Relaxed point defects in FeGaSn (I4mm)

Each is one defect in a periodic cell, named by the atoms that it adds and removes. Nearby atoms may have rearranged, and its site needn't be the most stable one. Unless it was free, the lattice is the bulk crystal's, which may come from another functional.

One Fe vacancy (Fe15Ga16Sn16, net moment 1.7 μB), relaxed in r2SCAN:
47
Lattice="6.7374 6.7374 0 6.7374 -6.7374 0 -6.7374 0 -8.6426" pbc="T T T"
Sn 1.652 -5.085 -7.202
Sn -1.679 -1.679 -7.185
Sn 1.679 -1.679 -7.185
Sn 5.085 -1.652 -7.202
Sn -1.679 1.679 -7.185
Sn 1.679 1.679 -7.185
Sn 5.085 1.652 -7.202
Sn 1.652 5.085 -7.202
Ga 3.369 -3.369 -5.592
Ga 3.369 3.369 -5.592
Ga 0 -3.362 -5.531
Ga -3.362 0 -5.531
Ga 0 0 -5.477
Ga 3.362 0 -5.531
Ga 6.737 0 -5.502
Ga 0 3.362 -5.531
Fe -1.687 -1.687 -4.355
Fe 1.687 -1.687 -4.355
Fe -1.687 1.687 -4.355
Fe 1.687 1.687 -4.355
Fe 1.689 -5.048 -4.349
Fe 5.048 -1.689 -4.349
Fe 5.048 1.689 -4.349
Fe 1.689 5.048 -4.349
Sn 3.369 -3.369 -2.909
Sn 6.737 -3.373 -2.864
Sn 3.364 0 -2.864
Sn 6.737 0 -2.854
Sn 10.11 0 -2.864
Sn 3.369 3.369 -2.909
Sn 6.737 3.373 -2.864
Sn 0 0 -2.796
Ga 5.018 -5.018 -1.225
Ga 1.719 -1.719 -1.225
Ga 5.038 -1.7 -1.22
Ga 8.437 -1.7 -1.22
Ga 1.719 1.719 -1.225
Ga 5.038 1.7 -1.22
Ga 8.437 1.7 -1.22
Ga 5.018 5.018 -1.225
Fe 3.369 -3.369 -0.005
Fe 6.737 -3.397 -0.038
Fe 3.34 0 -0.038
Fe 6.737 0 -0.043
Fe 10.135 0 -0.038
Fe 3.369 3.369 -0.005
Fe 6.737 3.397 -0.038

One Ga vacancy (Fe16Ga15Sn16, net moment 1.1 μB), relaxed in r2SCAN:
47
Lattice="6.7374 6.7374 0 6.7374 -6.7374 0 -6.7374 0 -8.6426" pbc="T T T"
Fe 3.369 -3.369 -8.598
Fe 3.369 3.369 -8.598
Fe 0 0 -8.498
Sn -1.707 -1.707 -7.226
Sn 1.707 -1.707 -7.226
Sn -1.707 1.707 -7.226
Sn 1.707 1.707 -7.226
Sn 1.588 -5.15 -7.035
Sn 5.15 -1.588 -7.035
Sn 5.15 1.588 -7.035
Sn 1.588 5.15 -7.035
Ga 0 0 -5.579
Ga 3.369 -3.369 -5.5
Ga 0 -3.307 -5.499
Ga -3.307 0 -5.499
Ga 3.307 0 -5.499
Ga 0 3.307 -5.499
Ga 3.369 3.369 -5.5
Fe -1.681 -1.681 -4.34
Fe 1.681 -1.681 -4.34
Fe -1.681 1.681 -4.34
Fe 1.681 1.681 -4.34
Fe 1.807 -4.93 -4.247
Fe 4.93 -1.807 -4.247
Fe 4.93 1.807 -4.247
Fe 1.807 4.93 -4.247
Sn 6.737 0 -4.069
Sn 6.737 -3.42 -2.821
Sn 0 0 -2.843
Sn 3.317 0 -2.821
Sn 10.157 0 -2.821
Sn 6.737 3.42 -2.821
Sn 3.369 -3.369 -2.731
Sn 3.369 3.369 -2.731
Ga 5.294 -1.443 -1.356
Ga 8.181 -1.443 -1.356
Ga 5.294 1.443 -1.356
Ga 8.181 1.443 -1.356
Ga 5.05 -5.05 -1.096
Ga 1.688 -1.688 -1.096
Ga 1.688 1.688 -1.096
Ga 5.05 5.05 -1.096
Fe 6.737 -3.356 -0.005
Fe 0 0 -0.027
Fe 3.382 0 -0.005
Fe 10.093 0 -0.005
Fe 6.737 3.356 -0.005

One Sn vacancy (Fe16Ga16Sn15, net moment 0.6 μB), relaxed in r2SCAN:
47
Lattice="6.7374 6.7374 0 6.7374 -6.7374 0 -6.7374 0 -8.6426" pbc="T T T"
Fe 3.244 -3.242 -8.638
Fe 0.117 -0.115 -8.633
Fe -3.463 -0.164 -8.532
Fe 0.166 3.465 -8.532
Sn -1.693 1.695 -8.261
Sn -1.648 -1.799 -7.222
Sn 1.801 1.65 -7.222
Sn 5.155 1.585 -7.181
Sn 1.574 -5.186 -7.097
Sn 1.712 -1.71 -7.143
Sn 5.188 -1.572 -7.097
Sn 1.683 5.056 -6.976
Ga -2.997 0.259 -5.776
Ga -0.257 2.999 -5.776
Ga 3.57 -3.569 -5.689
Ga -0.127 0.129 -5.683
Ga 0.031 -3.412 -5.454
Ga 3.414 -0.029 -5.454
Ga 3.483 3.256 -5.461
Ga 6.904 -0.164 -4.775
Fe -1.64 -1.708 -4.39
Fe 1.708 -1.706 -4.356
Fe 1.71 1.641 -4.39
Fe 1.772 -5.019 -4.346
Fe 5.021 -1.77 -4.346
Fe 5.13 1.609 -4.276
Fe 1.905 4.834 -4.286
Fe -1.637 1.639 -4.217
Sn 6.811 -3.362 -3.003
Sn 10.101 -0.072 -3.003
Sn 3.391 -3.389 -2.89
Sn 0.053 -0.051 -2.9
Sn 3.412 0.001 -2.749
Sn 3.537 3.203 -2.724
Sn 6.738 3.327 -2.749
Ga 6.231 0.509 -2.31
Ga 5.106 -5.104 -1.306
Ga 5.21 -1.752 -1.287
Ga 8.372 -1.633 -1.327
Ga 8.491 1.529 -1.287
Ga 1.676 1.666 -1.163
Ga 5.073 5.064 -1.163
Ga 1.737 -1.735 -1.114
Fe 3.445 -3.443 -0.073
Fe 6.8 -3.411 -0.06
Fe 10.151 -0.06 -0.06
Fe 0.04 -0.038 -0.104
